Relaxed structures from a DFT study of Ti at the Σ13 (510)[001] symmetric tilt grain boundary in bcc Mo

They can include metastable forms and reference structures, such as a clean host or a free molecule. Learned potentials proposed many of the starting structures, and made any amorphous part.

A slab (Mo125Ti), relaxed in r2SCAN with the first 18 atoms held:
126
Lattice="4.7262 8.0329 0 -4.7262 8.0329 0 0 0 38.15" pbc="T T F"
Mo -0.001 0.581 16.855
Mo -1.576 8.614 16.855
Mo 1.574 8.614 16.855
Mo -0.001 3.778 17.191
Mo -1.576 11.811 17.191
Mo 1.574 11.811 17.191
Mo -3.152 6.834 18.464
Mo -0.001 6.834 18.464
Mo 3.15 6.834 18.464
Mo -3.152 9.975 18.459
Mo -0.001 9.975 18.459
Mo 3.15 9.975 18.459
Mo -0.001 3.777 19.731
Mo -1.576 11.81 19.731
Mo 1.574 11.81 19.731
Mo -0.001 0.579 20.065
Mo -1.576 8.612 20.065
Mo 1.574 8.612 20.065
Mo -1.577 4.217 6.505
Mo 1.574 4.218 6.505
Mo -0.001 12.25 6.505
Mo -1.576 7.396 7.108
Mo 1.575 7.393 7.108
Mo -0.002 15.428 7.108
Mo -0.001 2.526 7.527
Mo -1.576 10.559 7.527
Mo 1.574 10.559 7.527
Mo -3.152 5.577 8.118
Mo -0.001 5.577 8.118
Mo 3.15 5.577 8.119
Mo -3.152 8.632 8.733
Mo -0.001 8.632 8.733
Mo 3.15 8.632 8.734
Mo -1.577 3.689 9.407
Mo 1.574 3.689 9.407
Mo -0.001 11.722 9.407
Mo -1.577 6.793 10.054
Mo 1.574 6.793 10.054
Mo -0.001 14.826 10.054
Mo -0.001 1.839 10.616
Mo -1.577 9.871 10.616
Mo 1.574 9.871 10.616
Mo -0.001 4.946 11.226
Mo -1.576 12.979 11.226
Mo 1.574 12.979 11.225
Mo -3.152 8.027 11.87
Mo -0.001 8.027 11.87
Mo 3.15 8.027 11.87
Mo -1.576 3.086 12.464
Mo 1.574 3.086 12.464
Mo -0.001 11.119 12.464
Mo -1.576 6.179 13.14
Mo 1.574 6.179 13.14
Mo -0.001 14.212 13.14
Mo -0.001 1.226 13.719
Mo -1.576 9.259 13.719
Mo 1.574 9.259 13.719
Mo -0.001 4.348 14.279
Mo -1.577 12.382 14.279
Mo 1.574 12.382 14.279
Mo -3.152 7.411 15.007
Mo -0.001 7.411 15.007
Mo 3.15 7.411 15.007
Mo -3.152 10.495 15.478
Mo -0.001 10.495 15.478
Mo 3.15 10.495 15.478
Mo -1.576 5.631 16.269
Mo 1.574 5.631 16.269
Mo -0.001 13.664 16.268
Mo -1.577 5.629 20.657
Mo 1.575 5.629 20.657
Mo -0.001 13.664 20.655
Mo -3.153 10.498 21.438
Mo -0.001 10.499 21.439
Mo 3.151 10.498 21.438
Mo -3.152 7.412 21.912
Mo -0.001 7.411 21.908
Mo 3.15 7.412 21.912
Mo -0.001 4.349 22.641
Mo -1.576 12.382 22.639
Mo 1.574 12.382 22.639
Mo -0.001 1.228 23.195
Mo -1.577 9.261 23.201
Mo 1.575 9.261 23.201
Mo -1.576 6.185 23.796
Mo 1.574 6.185 23.797
Mo -0.001 14.217 23.796
Mo -1.577 3.097 24.462
Mo 1.575 3.097 24.462
Mo -0.001 11.13 24.467
Mo -3.15 8.029 25.041
Mo -0.001 8.029 25.03
Mo 3.148 8.03 25.041
Mo -0.001 4.952 25.685
Mo -1.577 12.982 25.68
Mo 1.575 12.982 25.679
Mo -0.001 1.861 26.298
Mo -1.576 9.892 26.305
Mo 1.574 9.892 26.305
Mo -1.573 6.798 26.908
Mo 1.571 6.798 26.908
Mo -0.001 14.835 26.915
Mo -1.578 3.705 27.535
Mo 1.576 3.705 27.535
Mo -0.001 11.737 27.548
Mo -3.15 8.648 28.116
Mo -0.001 8.645 28.097
Mo 3.148 8.649 28.116
Mo -3.152 5.553 28.741
Mo 3.149 5.553 28.741
Mo -0.001 5.556 28.78
Mo -0.001 2.46 29.433
Mo -1.577 10.505 29.434
Mo 1.575 10.505 29.434
Mo -1.579 7.436 30.013
Mo 1.577 7.436 30.013
Mo -0.001 15.472 30.042
Mo -1.593 4.372 30.6
Mo 1.591 4.372 30.6
Mo -0.001 12.43 30.631
Mo -0.002 9.238 31.038
Mo -3.176 9.268 31.054
Mo 3.175 9.272 31.054
Mo -3.119 6.077 31.639
Mo 3.117 6.077 31.639
Ti -0.001 6.14 31.765

A slab (Mo125Ti), relaxed in r2SCAN with the first 18 atoms held:
126
Lattice="4.7262 8.0329 0 -4.7262 8.0329 0 0 0 38.15" pbc="T T F"
Mo -0.001 0.581 16.855
Mo -1.576 8.614 16.855
Mo 1.574 8.614 16.855
Mo -0.001 3.778 17.191
Mo -1.576 11.811 17.191
Mo 1.574 11.811 17.191
Mo -3.152 6.834 18.464
Mo -0.001 6.834 18.464
Mo 3.15 6.834 18.464
Mo -3.152 9.975 18.459
Mo -0.001 9.975 18.459
Mo 3.15 9.975 18.459
Mo -0.001 3.777 19.731
Mo -1.576 11.81 19.731
Mo 1.574 11.81 19.731
Mo -0.001 0.579 20.065
Mo -1.576 8.612 20.065
Mo 1.574 8.612 20.065
Mo -1.574 4.208 6.503
Mo 1.573 4.226 6.519
Mo -0.005 12.24 6.502
Mo -1.582 7.398 7.11
Mo 1.573 7.392 7.112
Mo 0.005 15.433 7.11
Mo -0.011 2.523 7.513
Mo -1.568 10.556 7.513
Mo 1.573 10.563 7.521
Mo -3.152 5.573 8.119
Mo -0.005 5.572 8.128
Mo 3.153 5.572 8.127
Mo -3.152 8.641 8.739
Mo 0 8.633 8.731
Mo 3.148 8.633 8.731
Mo -1.57 3.691 9.413
Ti 1.574 3.705 9.405
Mo -0.008 11.724 9.413
Mo -1.577 6.791 10.049
Mo -0.001 14.824 10.049
Mo 1.574 6.793 10.061
Mo -0.012 1.834 10.625
Mo -1.566 9.867 10.625
Mo 1.574 9.878 10.612
Mo -0.008 4.955 11.243
Mo -1.57 12.988 11.243
Mo 1.574 12.98 11.225
Mo -3.152 8.026 11.868
Mo -0.004 8.04 11.864
Mo 3.152 8.04 11.864
Mo 1.574 3.087 12.448
Mo -1.578 3.088 12.467
Mo 0 11.121 12.467
Mo -1.576 6.178 13.131
Mo 1.574 6.176 13.147
Mo -0.002 14.211 13.131
Mo -0.001 1.225 13.724
Mo -1.577 9.258 13.724
Mo 1.574 9.261 13.716
Mo 0 4.348 14.282
Mo -1.578 12.381 14.282
Mo 1.574 12.382 14.276
Mo -3.152 7.413 15.009
Mo -0.001 7.412 15.002
Mo 3.15 7.412 15.002
Mo -3.152 10.498 15.477
Mo -0.001 10.494 15.48
Mo 3.15 10.494 15.48
Mo -1.576 5.631 16.263
Mo 1.574 5.633 16.276
Mo -0.002 13.664 16.263
Mo -1.577 5.63 20.656
Mo 1.574 5.63 20.657
Mo -0.001 13.663 20.656
Mo -3.152 10.498 21.437
Mo -0.001 10.499 21.438
Mo 3.15 10.499 21.438
Mo -3.152 7.41 21.909
Mo -0.001 7.411 21.91
Mo 3.15 7.411 21.91
Mo -0.001 4.348 22.64
Mo -1.577 12.381 22.64
Mo 1.574 12.381 22.64
Mo -0.001 1.227 23.199
Mo -1.577 9.26 23.199
Mo 1.574 9.26 23.199
Mo -1.577 6.184 23.797
Mo 1.574 6.184 23.797
Mo -0.001 14.217 23.797
Mo -1.577 3.098 24.465
Mo 1.574 3.098 24.465
Mo -0.001 11.131 24.465
Mo -3.152 8.029 25.034
Mo -0.001 8.029 25.034
Mo 3.15 8.029 25.034
Mo -0.001 4.948 25.68
Mo -1.577 12.981 25.68
Mo 1.574 12.981 25.68
Mo -0.001 1.856 26.3
Mo -1.577 9.888 26.3
Mo 1.574 9.889 26.3
Mo -1.577 6.798 26.915
Mo 1.574 6.798 26.915
Mo -0.001 14.831 26.915
Mo -1.577 3.701 27.545
Mo 1.574 3.701 27.545
Mo -0.001 11.734 27.545
Mo -3.152 8.651 28.105
Mo -0.001 8.651 28.105
Mo 3.15 8.651 28.105
Mo -3.152 5.546 28.745
Mo -0.001 5.546 28.745
Mo 3.149 5.546 28.745
Mo -0.001 2.456 29.432
Mo -1.577 10.489 29.432
Mo 1.574 10.489 29.432
Mo -1.577 7.434 30.031
Mo 1.574 7.434 30.032
Mo -0.002 15.466 30.032
Mo -1.577 4.39 30.625
Mo 1.574 4.39 30.626
Mo -0.001 12.423 30.626
Mo -3.151 9.247 31.053
Mo -0.002 9.246 31.053
Mo 3.149 9.25 31.052
Mo -3.152 6.084 31.649
Mo -0.001 6.085 31.649
Mo 3.149 6.084 31.65
